Relaxed structures: InOBr on WSi2N4

In the stack, the two sheets are strained by up to about 3% to share a cell.

The stack (Br16In16N68O16Si34W17), relaxed in r2SCAN+rVV10:
167
Lattice="7.4657 0 0 -0.2807 16.1777 0 0 0 30.2326" pbc="T T F"
N 3.218 0.649 6.985
N 0.566 1.601 6.985
N 5.381 2.553 6.985
N 2.73 3.504 6.985
N 0.078 4.456 6.985
N 4.892 5.407 6.985
N 2.24 6.359 6.985
N 7.055 7.31 6.985
N 4.403 8.262 6.985
N 1.752 9.214 6.985
N 6.566 10.165 6.985
N 3.915 11.116 6.985
N 1.263 12.068 6.985
N 6.078 13.02 6.985
N 3.426 13.971 6.985
N 0.775 14.923 6.986
N 5.588 15.875 6.986
Si 1.604 0.317 7.489
Si 6.419 1.269 7.489
Si 3.767 2.221 7.489
Si 1.116 3.172 7.489
Si 5.93 4.124 7.489
Si 3.279 5.075 7.488
Si 0.627 6.027 7.489
Si 5.441 6.979 7.489
Si 2.789 7.93 7.488
Si 0.138 8.882 7.489
Si 4.952 9.833 7.488
Si 2.301 10.784 7.489
Si 7.115 11.736 7.489
Si 4.464 12.687 7.489
Si 1.812 13.639 7.489
Si 6.626 14.591 7.489
Si 3.974 15.543 7.489
N 1.6 0.309 9.22
N 6.414 1.261 9.22
N 3.763 2.213 9.22
N 1.112 3.164 9.22
N 5.926 4.117 9.22
N 3.274 5.068 9.22
N 0.623 6.02 9.221
N 5.437 6.971 9.22
N 2.786 7.923 9.22
N 0.135 8.874 9.22
N 4.949 9.825 9.22
N 2.298 10.777 9.22
N 7.112 11.729 9.22
N 4.46 12.68 9.22
N 1.809 13.632 9.22
N 6.623 14.584 9.22
N 3.971 15.535 9.22
W 4.806 0.938 10.485
W 2.154 1.889 10.485
W 6.969 2.842 10.485
W 4.317 3.793 10.485
W 1.665 4.744 10.485
W 6.48 5.696 10.486
W 3.829 6.648 10.485
W 1.177 7.599 10.485
W 5.991 8.551 10.485
W 3.341 9.502 10.485
W 0.69 10.454 10.485
W 5.503 11.404 10.485
W 2.852 12.357 10.485
W 0.2 13.308 10.485
W 5.014 14.26 10.485
W 2.362 15.212 10.485
W 7.177 16.164 10.485
N 6.415 1.262 11.749
N 3.764 2.213 11.748
N 1.111 3.164 11.75
N 3.274 5.068 11.749
N 2.786 7.922 11.749
N 0.134 8.874 11.749
N 2.299 10.778 11.749
N 7.112 11.728 11.748
N 4.459 12.68 11.75
N 6.623 14.584 11.748
N 3.97 15.534 11.748
N 1.6 0.309 11.75
N 5.926 4.117 11.75
N 0.623 6.02 11.75
N 5.438 6.972 11.751
N 4.949 9.826 11.751
N 1.809 13.633 11.75
Si 1.604 0.317 13.482
Si 6.419 1.269 13.481
Si 3.769 2.22 13.479
Si 1.116 3.171 13.482
Si 5.93 4.124 13.483
Si 3.279 5.075 13.48
Si 0.627 6.027 13.482
Si 5.441 6.979 13.483
Si 2.789 7.93 13.481
Si 0.138 8.882 13.481
Si 4.952 9.833 13.484
Si 2.301 10.784 13.481
Si 7.114 11.735 13.478
Si 4.463 12.688 13.481
Si 1.812 13.639 13.482
Si 6.627 14.591 13.478
Si 3.974 15.542 13.479
N 3.22 0.649 13.981
N 0.567 1.601 13.987
N 5.381 2.552 13.984
N 2.731 3.503 13.979
N 0.079 4.455 13.986
N 4.892 5.408 13.984
N 2.241 6.358 13.984
N 7.056 7.311 13.985
N 4.402 8.262 13.984
N 1.752 9.215 13.979
N 6.567 10.165 13.985
N 3.915 11.117 13.987
N 1.261 12.067 13.978
N 6.078 13.02 13.977
N 3.426 13.972 13.987
N 0.774 14.923 13.986
N 5.589 15.874 13.975
Br 2.174 0.17 17.347
Br 5.909 0.172 17.35
Br 2.103 4.216 17.347
Br 5.84 4.215 17.347
Br 2.038 8.258 17.348
Br 5.77 8.259 17.346
Br 1.969 12.304 17.348
Br 5.698 12.302 17.349
In 0.31 0.171 19.285
In 4.043 0.171 19.285
In 0.24 4.216 19.284
In 3.972 4.215 19.284
In 0.168 8.259 19.284
In 3.902 8.26 19.284
In 0.099 12.304 19.286
In 3.832 12.304 19.284
O 0.275 2.194 19.961
O 4.007 2.194 19.961
O 0.204 6.238 19.961
O 3.938 6.238 19.961
O 0.135 10.282 19.96
O 3.867 10.282 19.961
O 0.064 14.327 19.961
O 3.797 14.327 19.96
O 2.177 0.171 20.596
O 5.909 0.171 20.597
O 2.107 4.215 20.596
O 5.839 4.215 20.595
O 2.036 8.259 20.596
O 5.769 8.259 20.596
O 1.965 12.304 20.597
O 5.699 12.304 20.596
In 2.142 2.193 21.274
In 5.875 2.193 21.274
In 2.072 6.238 21.274
In 5.805 6.238 21.274
In 2.002 10.282 21.274
In 5.734 10.282 21.274
In 1.932 14.327 21.274
In 5.664 14.327 21.274
Br 0.275 2.191 23.209
Br 4.008 2.191 23.209
Br 0.205 6.236 23.209
Br 3.938 6.236 23.209
Br 0.135 10.28 23.209
Br 3.868 10.28 23.209
Br 0.065 14.325 23.209
Br 3.797 14.325 23.209
